Relaxed crystal structures

K3TaF8 (P63mc), relaxed in HSE06:
{"group": "P6_3mc", "cell": {"a": 8.336, "c": 6.376}, "sites": [["K", "6c", 0.1531, 0.8469, 0], ["Ta", "2b", "1/3", "2/3", 0.4962], ["F", "2a", 0, 0, 0.2603], ["F", "2b", "1/3", "2/3", 0.8036], ["F", "6c", 0.2024, 0.7976, 0.5731], ["F", "6c", 0.4362, 0.5638, 0.295]]}

TaF5 (C2/m), relaxed in HSE06:
{"group": "C2/m", "cell": {"a": 10.361, "b": 15.134, "c": 5.687, "beta": 93.41}, "sites": [["Ta", "4g", 0, 0.194, 0], ["Ta", "4i", 0.2473, 0, 0.7755], ["F", "8j", 0.1158, 0.092, 0.8895], ["F", "8j", 0.1139, 0.2741, 0.8881], ["F", "8j", 0.0909, 0.1738, 0.2865], ["F", "8j", 0.3517, 0.0907, 0.6895], ["F", "4i", 0.3037, 0, 0.0928], ["F", "4i", 0.1371, 0, 0.5074]]}

HgTaF6 (C2/m), relaxed in HSE06:
{"group": "C2/m", "cell": {"a": 13.128, "b": 7.235, "c": 7.956, "beta": 114.24}, "sites": [["Hg", "4i", 0.065, 0, 0.1706], ["Ta", "4i", 0.2094, 0, 0.7419], ["F", "4i", 0.1624, 0, 0.4705], ["F", "4i", 0.254, 0, -0.0036], ["F", "8j", 0.0987, 0.1798, 0.7091], ["F", "8j", 0.3143, 0.1877, 0.7551]]}

ZnTaF6 (R-3m), relaxed in HSE06:
{"group": "R-3m", "cell": {"a": 5.65, "c": 37.446}, "sites": [["Zn", "6c", 0, 0, 0.0312], ["Ta", "6c", "1/3", "2/3", 0.0954], ["F", "18h", 0.1753, 0.3506, 0.0622], ["F", "18h", 0.4936, 0.9872, 0.1211]]}

RbHg2TaF8 (P-31c), relaxed in HSE06:
{"group": "P-31c", "cell": {"a": 7.514, "c": 11.841}, "sites": [["Ta", "2a", 0, 0, 0.25], ["Rb", "2c", "1/3", "2/3", 0.25], ["Hg", "4f", "1/3", "2/3", 0.643], ["F", "4f", "1/3", "2/3", 0.4734], ["F", "12i", 0.207, -0.0057, 0.3403]]}

LiHg2TaF8 (C2/c), relaxed in HSE06:
{"group": "C2/c", "cell": {"a": 5.915, "b": 15.571, "c": 9.431, "beta": 95.78}, "sites": [["Ta", "4e", 0, 0.9703, 0.25], ["Li", "4e", 0, 0.3679, 0.25], ["Hg", "8f", 1.0505, 0.3033, 0.6222], ["F", "8f", 1.0904, 0.2972, 0.4044], ["F", "8f", 0.713, 0.9648, 0.3263], ["F", "8f", 0.1049, 0.0569, 0.3802], ["F", "8f", 0.1266, 0.8824, 0.376]]}

PbTaF7 (P21/m), relaxed in HSE06:
{"group": "P2_1/m", "cell": {"a": 4.98, "b": 7.373, "c": 6.868, "beta": 85.9}, "sites": [["Ta", "2e", 0.5323, 0.25, 0.2804], ["Pb", "2e", 0.9961, 0.25, 0.8191], ["F", "2e", 0.3474, 0.25, 0.5438], ["F", "2e", 0.82, 0.25, 0.4492], ["F", "2e", 0.4042, 0.25, 0.012], ["F", "4f", 0.8, 0.0804, 0.1399], ["F", "4f", 0.3313, 0.0302, 0.2846]]}

Sn2TaF9 (P-3m1), relaxed in HSE06:
{"group": "P-3m1", "cell": {"a": 5.837, "c": 7.817}, "sites": [["Sn", "2d", "1/3", "2/3", 0.3336], ["Ta", "1a", 0, 0, 0], ["F", "3f", 0.5, 0, 0.5], ["F", "6i", 0.1521, 0.8479, 0.8567]]}

NaHg2TaF8 (P-31c), relaxed in HSE06:
{"group": "P-31c", "cell": {"a": 7.371, "c": 10.809}, "sites": [["Ta", "2a", 0, 0, 0.25], ["Na", "2c", "1/3", "2/3", 0.25], ["Hg", "4f", "1/3", "2/3", 0.633], ["F", "4f", "1/3", "2/3", 0.4456], ["F", "12i", 0.2117, -0.0041, 0.349]]}

Hg3Ta2F12 (C2/m), relaxed in HSE06:
{"group": "C2/m", "cell": {"a": 16.364, "b": 6.204, "c": 8.539, "beta": 97.57}, "sites": [["Hg", "2a", 0, 0, 0], ["Hg", "4i", 0.1204, 0, 0.2313], ["Ta", "4i", 0.1897, 0, 0.7424], ["F", "4i", 0.1483, 0, 0.5194], ["F", "4i", 0.234, 0, 0.9568], ["F", "8j", 0.1115, 0.2117, 0.7785], ["F", "8j", 0.2671, 0.2188, 0.7008]]}

LiHg2TaF8 (P-1), relaxed in HSE06:
{"group": "P-1", "cell": {"a": 5.899, "b": 5.741, "c": 6.743, "alpha": 89.86, "beta": 83.99, "gamma": 89.46}, "sites": [["Li", "1a", 0, 0, 0], ["Ta", "1e", 0.5, 0.5, 0], ["Hg", "2i", 0.3089, 0.9992, 0.4328], ["F", "2i", 0.0165, 0.9984, 0.2833], ["F", "2i", 0.4072, 0.5013, 0.2785], ["F", "2i", 0.7177, 0.7362, 0.0337], ["F", "2i", 0.278, 0.7358, 0.9642]]}
